Relaxed structures: Fm-3m RbH(110) on Pnma CaTiO3(100)

3 cells of RbH(110) on 2 of CaTiO3(100), with [1-1-2] along [010]; the film is strained by +4.4% and +3.9% in the plane and −1.9% along its normal. The learned potential PET-MAD placed the film on the substrate, for up to three pairs of terminations. DFT then relaxed up to 6 Å on each side of the interface, with the rest of the substrate held and the rest of the film rigid, and the same atoms of each slab alone.

The interface (28 Ca, 27 H, 84 O, 27 Rb and 28 Ti atoms), relaxed in r2SCAN+rVV10:
194
Lattice="0 7.62 0 -10.725 0 0 0 0 50.4" pbc="T T F"
O -7.066 0.098 7.395
O -1.703 0.098 7.395
O -7.066 3.716 7.391
O -1.704 3.716 7.391
O -10.36 1.906 8.047
O -4.997 1.906 8.047
Ca -8.032 5.717 8.151
Ca -2.67 5.717 8.151
Ti -5.592 0.077 8.344
Ti -0.229 0.077 8.344
Ti -5.592 3.736 8.342
Ti -0.23 3.736 8.342
O -5.432 5.716 8.272
O -0.069 5.716 8.272
Ca -8.136 1.908 8.467
Ca -2.773 1.908 8.467
O -9.077 4.031 9.413
O -3.715 4.031 9.413
O -9.077 7.401 9.413
O -3.715 7.401 9.413
O -6.397 0.264 9.966
O -1.035 0.264 9.966
O -6.396 3.547 9.966
O -1.033 3.547 9.966
Ca -10.694 5.715 10.799
Ca -5.332 5.715 10.799
O -8.434 1.906 10.941
O -3.071 1.906 10.941
Ti -8.12 3.816 11.003
Ti -2.758 3.816 11.003
Ti -8.121 7.617 11.003
Ti -2.758 7.617 11.003
O -7.649 5.715 11.099
O -2.286 5.715 11.099
Ca -5.449 1.905 11.326
Ca -0.086 1.905 11.326
O -9.606 4.124 12.169
O -4.244 4.124 12.169
O -9.606 7.306 12.17
O -4.244 7.306 12.17
O -6.922 0.304 12.614
O -1.559 0.304 12.614
O -6.922 3.506 12.614
O -1.559 3.506 12.614
Ca -8.088 5.715 13.532
Ca -2.725 5.715 13.532
O -10.317 1.905 13.658
O -4.954 1.905 13.658
Ti -5.363 0 13.757
Ti 0 0 13.757
Ti -5.363 3.81 13.757
Ti 0 3.81 13.757
O -5.771 5.715 13.856
O -0.408 5.715 13.856
Ca -8 1.905 13.982
Ca -2.637 1.905 13.982
O -9.166 4.114 14.899
O -3.803 4.114 14.899
O -9.166 7.316 14.899
O -3.803 7.316 14.899
O -6.485 0.304 15.336
O -1.122 0.304 15.336
O -6.485 3.506 15.336
O -1.122 3.506 15.336
Ca -10.681 5.715 16.254
Ca -5.319 5.715 16.254
O -8.452 1.905 16.38
O -3.089 1.905 16.38
Ti -8.044 0 16.479
Ti -2.681 0 16.479
Ti -8.044 3.81 16.479
Ti -2.681 3.81 16.479
O -7.636 5.715 16.578
O -2.273 5.715 16.578
Ca -5.406 1.905 16.703
Ca -0.044 1.905 16.703
O -9.603 4.114 17.621
O -4.24 4.114 17.621
O -9.603 7.316 17.621
O -4.24 7.316 17.621
O -6.922 0.304 18.058
O -1.559 0.304 18.058
O -6.922 3.506 18.058
O -1.559 3.506 18.058
Ca -8.088 5.715 18.976
Ca -2.725 5.715 18.976
O -10.317 1.905 19.102
O -4.954 1.905 19.102
Ti -5.363 0 19.201
Ti 0 0 19.201
Ti -5.363 3.81 19.201
Ti 0 3.81 19.201
O -5.771 5.715 19.3
O -0.408 5.715 19.3
Ca -8 1.905 19.426
Ca -2.637 1.905 19.426
O -9.199 4.108 20.345
O -3.823 4.109 20.334
O -9.18 7.319 20.332
O -3.815 7.336 20.342
O -6.481 0.33 20.788
O -1.137 0.33 20.795
O -6.5 3.482 20.783
O -1.153 3.493 20.763
Ca -10.671 5.672 21.628
Ca -5.3 5.704 21.668
O -8.483 1.895 21.833
Ti -7.958 0.008 21.914
O -3.095 1.908 21.915
Ti -8.008 3.781 21.947
Ti -2.667 3.825 21.924
Ti -2.659 7.616 21.938
O -7.63 5.712 21.973
O -2.287 5.726 21.966
Ca -0.053 1.956 22.14
Ca -5.412 1.918 22.209
O -9.628 7.216 23.021
O -9.637 4.142 23.074
O -4.279 4.13 23.052
O -4.28 7.277 23.054
O -7.008 0.264 23.518
O -6.999 3.542 23.516
O -1.588 3.603 23.468
O -1.614 0.24 23.56
Ca -8.07 5.704 24.306
Ca -2.695 5.701 24.369
O -10.446 1.871 24.549
O -5.029 1.895 24.533
Ti -10.552 7.524 24.526
Ca -2.687 1.995 24.586
Ti -10.607 3.847 24.709
Ti -5.251 3.894 24.725
Ti -5.188 7.576 24.732
Ca -7.942 1.896 24.873
O -5.853 5.725 24.905
O -0.486 5.734 24.907
O -3.799 4.051 25.731
O -3.7 7.441 25.709
O -9.204 3.997 25.819
O -9.233 7.425 25.758
H -6.436 3.297 26.131
H -1.162 3.374 26.103
H -6.358 0.429 26.256
Rb -7.203 5.567 27.398
Rb -4.183 1.983 27.483
Rb -10.332 1.808 27.637
Rb -0.047 5.657 27.66
Rb -3.648 5.917 28.125
H -1.892 0.666 28.695
Rb -7.176 1.557 28.919
H -5.496 3.902 29.175
H -8.845 6.955 29.203
H -5.379 0.137 30.591
H -1.855 5.068 30.625
H -9.067 2.707 30.662
Rb -3.511 2.629 30.885
Rb -0.204 7.601 30.938
Rb -7.251 5.229 30.973
Rb -7.241 1.34 32.84
H -1.878 1.34 32.84
H -5.453 3.88 32.84
Rb -0.091 3.88 32.84
H -9.028 6.42 32.84
Rb -3.666 6.42 32.84
H -5.453 0.07 34.906
Rb -0.091 0.07 34.906
H -9.028 2.61 34.906
Rb -3.666 2.61 34.906
Rb -7.241 5.15 34.906
H -1.878 5.15 34.906
Rb -7.241 1.34 36.972
H -1.878 1.34 36.972
H -5.453 3.88 36.972
Rb -0.091 3.88 36.972
H -9.028 6.42 36.972
Rb -3.666 6.42 36.972
H -5.454 0.066 38.946
H -9.029 2.606 38.946
H -1.879 5.146 38.946
Rb -0.095 0.073 39.021
Rb -3.67 2.613 39.021
Rb -7.245 5.153 39.021
Rb -7.237 1.344 41.081
Rb -0.087 3.884 41.081
Rb -3.662 6.424 41.081
H -1.882 1.334 41.174
H -5.457 3.874 41.174
H -9.032 6.414 41.174
H -5.456 0.062 42.903
H -9.031 2.602 42.903
H -1.881 5.142 42.903
Rb -0.094 0.073 43.057
Rb -3.669 2.613 43.057
Rb -7.244 5.153 43.057

The strained slab of Fm-3m RbH(110) alone (27 H and 27 Rb atoms), relaxed in r2SCAN+rVV10:
54
Lattice="0 7.62 0 -10.725 0 0 0 0 30.24" pbc="T T F"
Rb -0.09 0.069 6.968
Rb -3.665 2.61 6.968
Rb -7.24 5.149 6.968
H -5.455 0.057 7.121
H -9.03 2.597 7.121
H -1.88 5.137 7.121
H -1.878 1.331 8.85
H -5.453 3.871 8.85
H -9.028 6.411 8.85
Rb -7.233 1.341 8.944
Rb -0.083 3.881 8.944
Rb -3.658 6.421 8.944
Rb -0.082 0.076 11.006
Rb -3.657 2.616 11.006
Rb -7.232 5.156 11.006
H -5.446 0.065 11.078
H -9.021 2.605 11.078
H -1.871 5.145 11.078
Rb -7.229 1.343 13.055
H -1.867 1.343 13.055
H -5.442 3.883 13.055
Rb -0.079 3.883 13.055
H -9.017 6.423 13.055
Rb -3.654 6.423 13.055
H -5.442 0.074 15.121
Rb -0.079 0.074 15.121
H -9.017 2.614 15.121
Rb -3.654 2.614 15.121
Rb -7.229 5.154 15.121
H -1.867 5.154 15.121
Rb -7.229 1.343 17.188
H -1.867 1.343 17.188
H -5.442 3.883 17.188
Rb -0.079 3.883 17.188
H -9.017 6.423 17.188
Rb -3.654 6.423 17.188
H -5.443 0.069 19.161
Rb -0.084 0.076 19.236
H -9.018 2.609 19.161
Rb -3.659 2.616 19.236
H -1.868 5.149 19.161
Rb -7.234 5.156 19.236
Rb -7.225 1.347 21.297
Rb -0.075 3.887 21.297
Rb -3.65 6.427 21.297
H -1.871 1.337 21.39
H -5.446 3.877 21.39
H -9.021 6.417 21.39
H -5.445 0.066 23.118
H -9.02 2.606 23.118
H -1.87 5.145 23.118
Rb -0.082 0.077 23.272
Rb -3.657 2.617 23.272
Rb -7.232 5.157 23.272
